Relaxed structures from a DFT study of anatase TiO2 with 2 Al for Ti and 2 Ta for Ti in 8 formula units; lowest arrangement found, stress-free

They can include metastable forms, forms that only their symmetry keeps from distorting, and reference structures, such as a clean host or a free molecule. Many lattices were held, and may come from another functional. Learned potentials proposed many of the starting structures, and made any amorphous part.

A crystal, started in the anatase structure (AlTaTi2O8), loosely relaxed in PBEsol with the lattice free:
{"group": "C2/m", "cell": {"a": 7.541, "b": 7.528, "c": 9.616, "beta": 90.01}, "sites": [["Al", "4i", 0.1211, 0, 0.8761], ["O", "4i", 0.1213, 0, 0.0797], ["O", "4i", 0.1259, 0, 0.6712], ["O", "4i", 0.1262, 0.5, 0.666], ["O", "4i", 0.1281, 0.5, 0.0838], ["O", "8j", 0.1239, 0.2451, 0.8322], ["O", "8j", 0.1249, 0.2476, 0.4185], ["Ta", "4i", 0.1321, 0.5, 0.8733], ["Ti", "8j", 0.1248, 0.2427, 0.6239]]}

A crystal, started in the anatase structure (AlTaTi2O8), relaxed in PBEsol with the lattice free:
{"group": "C222", "cell": {"a": 5.321, "b": 9.639, "c": 5.322}, "sites": [["Al", "2c", 0, 0.5, 0.5], ["O", "4g", 0, 0.2076, 0], ["O", "4h", 0, 0.2971, 0.5], ["O", "8l", 0.2466, 0.4576, 0.2556], ["Ta", "2a", 0, 0, 0], ["Ti", "4k", 0.25, 0.25, 0.2632]]}

A crystal, started in the anatase structure (AlTaTi2O8), relaxed in r2SCAN+rVV10 with the lattice free:
{"group": "C222", "cell": {"a": 5.32, "b": 9.588, "c": 5.323}, "sites": [["Al", "2c", 0, 0.5, 0.5], ["O", "4g", 0, 0.2084, 0], ["O", "4h", 0, 0.297, 0.5], ["O", "8l", 0.2464, 0.4587, 0.2561], ["Ta", "2a", 0, 0, 0], ["Ti", "4k", 0.25, 0.25, 0.2637]]}

A crystal, started in the anatase structure (AlTaTi2O8), relaxed in LDA with the lattice free:
{"group": "C222", "cell": {"a": 5.283, "b": 9.561, "c": 5.284}, "sites": [["Al", "2c", 0, 0.5, 0.5], ["O", "4g", 0, 0.2082, 0], ["O", "4h", 0, 0.2967, 0.5], ["O", "8l", 0.2461, 0.4578, 0.2562], ["Ta", "2a", 0, 0, 0], ["Ti", "4k", 0.25, 0.25, 0.2631]]}
